Relaxed point defects in SnNbO4 (Cm)

Each is one defect in a periodic cell, named by the atoms that it adds and removes. Nearby atoms may have rearranged, and its site needn't be the most stable one. Unless it was free, the lattice is the bulk crystal's, which may come from another functional.

O in place of one Sn atom (Nb12O49Sn11, charge +3, atomic moments summing to 0.9 μB), loosely relaxed in r2SCAN:
72
Lattice="6.3296 -5.7474 6.2455 6.3296 5.7474 6.2455 -6.8898 -5.7474 6.2954" pbc="T T T"
O 1.142 -1.987 2.957
Sn -1.096 -2.002 3.244
Nb 1.848 -0.021 3.29
O 3.45 0.472 4.038
O 1.625 -3.865 5.12
O 1.696 -0.616 5.246
O -0.986 -2.231 5.263
O 4.048 -1.91 5.565
O 5.741 0.063 5.737
O -2.963 -3.944 6.039
Nb 3.483 -3.816 5.98
Sn -0.285 -0.202 6.111
Nb 3.445 -0.008 6.138
O 4.102 1.957 6.105
Sn -0.179 -3.948 6.32
Sn 6.2 -5.708 6.52
O -1.441 -5.991 7.433
O 4.85 -3.927 7.521
O 2.323 -3.549 7.549
O 2.09 0.453 7.498
O -1.952 -1.893 7.588
O 4.647 4.164 7.648
O -4.289 -5.968 7.732
O 4.409 -0.618 7.69
O -1.785 -5.876 8.67
O 0.897 -1.775 9.089
O 5.87 1.843 9.077
O 1.201 -5.649 9.211
O 7.523 -0.062 9.208
O 7.448 -3.931 9.321
Nb 1.475 -3.744 9.261
Nb 1.471 0.117 9.262
Nb 8.079 1.888 9.279
Nb 1.449 -7.555 9.394
Nb 8.055 -1.957 9.386
Sn 5.208 -0.041 9.394
Sn 5.23 -3.895 9.455
Sn -1.389 -1.814 9.468
O 5.905 -1.961 9.572
O -0.616 -7.644 9.732
O -0.666 -3.704 9.663
O 5.857 -5.822 9.893
O 3.239 0.16 10.033
O 9.926 1.885 9.977
O 3.253 -3.78 10.084
O 9.865 -1.951 10.14
O 3.23 -7.755 10.172
O 1.279 -3.65 11.414
O 1.145 -0.045 11.404
O 5.592 0.049 11.389
O -1.199 -9.601 11.513
O 1.24 -7.574 11.537
O 5.338 -3.743 11.502
O 7.839 -2.003 11.502
O -1.224 -1.843 11.58
Sn -0.721 -3.813 11.699
Sn -0.759 -7.601 11.762
O 3.6 -1.806 11.953
O 10.111 0.012 12.037
O 3.467 -5.732 12.127
Sn 5.832 -1.882 12.247
Nb 3.188 -3.865 12.295
Nb 2.818 -0.058 12.253
Nb 3.13 -7.782 12.391
Nb 9.734 -1.89 12.387
O 4.524 -3.418 13.745
O 1.903 -3.914 13.821
O 1.798 -7.834 13.924
O 8.416 -2.007 13.864
O 5.573 -5.681 15.586
Sn 4.976 -3.777 15.63
O 7.173 -3.787 15.551

O in place of one Nb atom (Nb11O49Sn12, charge +1), loosely relaxed in r2SCAN:
72
Lattice="6.3296 -5.7474 6.2455 6.3296 5.7474 6.2455 -6.8898 -5.7474 6.2954" pbc="T T T"
O 1.884 -0.958 2.476
O 1.043 -2.11 2.706
Sn -1.13 -2.009 3.048
O 3.524 0.241 4.282
O 1.637 -4 5.118
O -1.007 -2.267 5.13
O 1.416 -0.677 5.753
Sn -0.542 -0.313 5.763
O 3.989 -1.931 5.873
O -3.046 -3.869 6.014
Nb 3.489 -3.797 5.964
Nb 3.214 -0.076 6.132
Sn 6.077 -5.69 6.198
O 3.804 1.976 6.156
Sn -0.188 -3.905 6.306
Sn 6.341 -1.76 6.323
O -5.181 -6.347 7.377
O -1.474 -1.45 7.367
O 4.948 4.342 7.416
O 5.084 -4.332 7.487
O 2.469 -3.61 7.598
O 4.595 -0.227 7.62
O -2.512 -5.696 7.833
O 2.073 0.532 7.777
O 7.45 -3.752 9.088
Nb 1.483 -7.514 9.242
O 1.138 -5.587 9.174
O 0.911 -1.788 9.212
O 7.446 -0.103 9.193
Nb 1.582 -3.717 9.349
Nb 8.092 -2.035 9.288
Sn -1.298 -1.805 9.346
Nb 8.097 1.734 9.269
O 5.905 1.833 9.264
O -0.753 -7.419 9.363
Sn 5.405 -3.973 9.447
Nb 1.375 0.179 9.421
O -0.706 -3.776 9.486
Sn 5.117 -0.049 9.518
Sn -1.611 -5.602 9.646
O 5.811 -1.957 9.845
O 5.658 -5.914 9.912
O 3.27 -7.876 9.955
O 3.438 -3.73 10.036
O 10.005 -2.118 9.979
O 9.891 2.116 9.967
O 3.147 0.007 10.216
O 1.432 -3.72 11.344
O 8.057 -1.849 11.314
O 1.339 -7.507 11.384
O -1.166 -1.769 11.446
O -1.202 -9.492 11.52
O -0.842 -5.708 11.534
O 5.538 -4.001 11.589
O 5.28 0.152 11.555
O 1.074 0.262 11.551
O 10.284 0.084 11.805
O 3.641 -5.789 11.879
Nb 9.891 -1.953 12.148
O 3.481 -1.915 12.112
Nb 3.094 -7.743 12.217
Nb 3.292 -3.863 12.297
Sn 6.106 -1.901 12.323
Nb 2.934 -0.067 12.427
Sn -0.412 -3.831 12.489
O 1.927 -4.13 13.81
O 4.462 -3.846 13.811
O 8.622 -1.801 13.787
O 2.176 -7.586 13.882
O 7.086 -3.618 15.565
Sn 4.973 -3.637 15.714
O 5.588 -5.597 15.754

O in place of one Nb atom (Nb11O49Sn12, charge -1), loosely relaxed in r2SCAN:
72
Lattice="6.3296 -5.7474 6.2455 6.3296 5.7474 6.2455 -6.8898 -5.7474 6.2954" pbc="T T T"
O 1.129 -1.88 2.994
Sn -1.155 -1.848 3.162
Nb 1.666 0.054 3.381
O 3.483 0.168 3.693
O 1.641 -3.668 5.133
O 1.021 0.025 5.078
O -1.093 -1.749 5.208
O 4.01 -1.984 5.61
O -2.849 -3.787 5.928
O 3.827 1.939 5.88
Nb 3.522 -3.764 6.034
Sn -0.354 -3.777 6.162
Nb -3.271 -5.739 6.339
Sn 6.1 1.849 6.36
O -1.73 -1.455 7.504
O 6.654 -1.427 7.529
O 0.78 -0.005 7.537
O 4.765 3.821 7.509
O -1.795 -5.779 7.609
O -4.56 -5.737 7.621
O 2.145 -3.85 7.595
O 4.742 -3.598 7.551
O 5.411 -0.633 7.635
O 3.324 0.223 9.009
O 0.833 -5.729 9.212
O 5.754 -5.704 9.174
O 7.41 -3.775 9.226
Nb 1.484 0.051 9.247
Nb 1.427 -7.619 9.26
O -0.755 -3.756 9.252
Nb 1.436 -3.794 9.316
O 0.935 -1.912 9.334
Nb 7.983 -1.887 9.329
Sn 5.195 -3.81 9.431
Sn -1.388 -1.859 9.434
O 7.487 0.077 9.392
Nb 8.061 1.993 9.394
Sn -1.455 -5.63 9.505
Sn 5.255 0.041 9.511
O -0.865 -7.629 9.628
O 5.829 1.986 9.665
O 3.191 -7.721 10.031
O 3.235 -3.726 10.037
O 5.808 -1.922 9.956
O 9.868 -1.848 9.973
O 9.918 1.846 9.997
O 1.634 0.032 11.211
O 7.95 -1.934 11.339
O 1.189 -7.627 11.427
O -0.938 -5.622 11.418
O 1.232 -3.845 11.442
O -1.111 -9.527 11.498
O 5.242 -3.992 11.482
O -1.256 -2.105 11.457
O 5.161 0.071 11.483
Sn -0.837 -7.569 11.925
O 3.353 -5.739 11.98
O 10.3 0.065 12.062
Nb 9.824 -2.037 12.201
O 3.475 -1.928 12.161
Nb 3.017 -7.679 12.3
Nb 2.992 -3.802 12.271
Sn 5.957 -1.927 12.321
Sn -0.654 -0.094 12.382
Sn 5.594 -5.734 12.525
O 4.587 -4.268 13.776
O 8.499 -1.871 13.816
O 2.056 -7.857 13.915
O 1.986 -3.712 13.919
O 7.141 -3.752 15.513
Sn 4.966 -3.892 15.68
O 5.587 -5.761 16.132

O in place of one Nb atom (Nb11O49Sn12, charge -3), loosely relaxed in r2SCAN:
72
Lattice="6.3296 -5.7474 6.2455 6.3296 5.7474 6.2455 -6.8898 -5.7474 6.2954" pbc="T T T"
O 1.017 -2.09 2.921
Sn -1.157 -2.035 3.147
Nb 1.676 -0.132 3.271
O 3.473 0.074 3.597
O 1.317 -0.411 5.042
O 1.606 -3.845 5.116
O -1.137 -1.848 5.212
O 4.079 2.121 5.473
O 3.882 -2.017 5.66
O -2.844 -3.9 5.773
Nb 3.489 -3.775 5.965
Sn -0.367 -3.928 6.098
Sn 6.021 -1.644 6.181
Sn 6.358 -5.646 6.282
Sn -0.311 -0.082 6.288
O 4.971 3.411 7.442
O 4.676 -3.847 7.538
O -1.981 -1.907 7.529
O 6.542 1.11 7.549
O -4.567 -6.131 7.561
O -1.942 -5.701 7.568
O 2.142 -3.741 7.592
O 2.005 0.39 7.634
O 5.235 0.407 7.689
O 0.779 -5.693 9.123
O 0.866 -1.86 9.131
O 5.707 -5.842 9.338
O 7.451 -3.98 9.259
Nb 1.398 -3.779 9.287
Nb 8.076 -2.06 9.313
O 5.876 -2.039 9.309
Nb 1.464 0.062 9.288
Nb 7.948 1.788 9.337
Nb 1.333 -7.614 9.381
Sn 5.154 -3.93 9.435
Sn -1.412 -1.805 9.404
Sn -1.473 -5.668 9.474
O -0.799 -3.73 9.486
O 7.513 -0.168 9.461
Sn 5.256 -0.152 9.628
O -0.884 -7.599 9.653
O 9.818 1.744 9.947
O 3.222 -7.737 10.016
O 9.867 -1.745 9.974
O 3.295 -0.166 9.978
O 5.774 1.804 9.985
O 3.169 -3.905 10.069
O 1.286 -7.573 11.355
O -0.948 -5.568 11.397
O 1.143 -3.668 11.416
O 7.891 -2.251 11.423
O -0.963 -1.732 11.387
O 1.284 0.317 11.394
O -1.327 -9.727 11.459
O 5.315 -3.817 11.455
O 5.529 -0.312 11.585
O 3.351 -1.934 11.983
O 3.295 -5.737 12.094
Sn -0.823 -3.658 12.126
O 10.067 -0.117 12.148
Nb 3.152 -7.747 12.215
Nb 3.06 -3.855 12.348
Nb 9.686 -1.966 12.304
Nb 2.986 -0.108 12.427
Sn 6.084 -2.101 12.615
O 1.793 -7.877 13.847
O 4.406 -3.676 13.789
O 1.86 -3.851 13.865
O 8.633 -1.896 13.929
O 5.596 -5.684 15.522
O 7.068 -3.71 15.516
Sn 4.888 -3.799 15.705

O in place of one Nb atom (Nb11O49Sn12, charge -5), loosely relaxed in r2SCAN:
72
Lattice="6.3296 -5.7474 6.2455 6.3296 5.7474 6.2455 -6.8898 -5.7474 6.2954" pbc="T T T"
Sn 0.244 0.031 0.249
O 1 -2.104 2.812
Sn -1.016 -1.87 3.254
O 3.656 0.052 3.897
O 1.641 -3.785 5.131
O -0.929 -1.934 5.316
O 1.676 -0.531 5.328
O -2.654 -3.797 5.644
Nb 3.4 -0.079 5.816
O 3.962 -1.986 5.934
O 3.491 1.904 5.911
Nb 3.534 -3.893 6.031
Sn -0.224 -0.005 5.974
Sn -0.347 -3.894 6.099
Sn 6.42 1.812 6.364
O -4.288 -4.68 7.41
O 4.77 0.111 7.473
O -4.491 -6.127 7.584
O -1.847 -5.885 7.561
O 4.735 -4.065 7.598
O 2.19 -3.794 7.621
O -1.879 -2.029 7.614
O 4.803 3.893 7.586
O 2.203 0.051 7.685
O 0.917 -5.782 9.201
O 5.807 -1.885 9.227
O 7.39 0.012 9.245
O 7.386 -3.707 9.287
O 0.858 -1.94 9.297
Nb 1.404 -0.003 9.325
Nb 1.475 -7.676 9.37
O -0.688 -3.862 9.383
Nb 1.477 -3.853 9.375
Nb 8.008 -1.964 9.372
Sn 5.147 -0.018 9.4
Nb 8.01 1.936 9.352
Sn -1.411 -5.747 9.488
Sn 5.294 -3.813 9.482
Sn -1.388 -1.965 9.523
O -0.74 -7.657 9.731
O 5.754 1.865 9.805
O 5.608 -5.696 10.022
O 3.312 -7.616 10.054
O 3.286 -3.814 10.062
O 9.896 -1.987 10.069
O 3.218 -0.048 10.078
O 9.906 1.973 10.052
O 1.362 -7.778 11.39
O 1.289 -3.97 11.404
O 7.892 -1.84 11.409
O 1.232 0.147 11.352
O -1.257 -9.727 11.545
O -1.017 -5.656 11.518
O 5.272 -3.454 11.505
O 5.269 -0.27 11.454
O -1.241 -2.04 11.551
O 9.907 -0.033 12.008
O 3.483 -5.765 12.094
O 3.019 -1.936 12.079
Nb 3.221 -7.66 12.349
Nb 3.216 -3.772 12.349
Nb 9.866 -1.963 12.307
Nb 3.151 0.053 12.329
Sn -0.563 -7.63 12.498
Sn 6.12 -1.851 12.641
O 1.899 -7.56 13.882
O 1.978 -4.019 13.906
O 4.479 -3.615 13.852
O 8.631 -1.985 13.901
O 7.126 -3.812 15.441
O 5.537 -5.781 15.628
Sn 4.947 -3.837 15.756
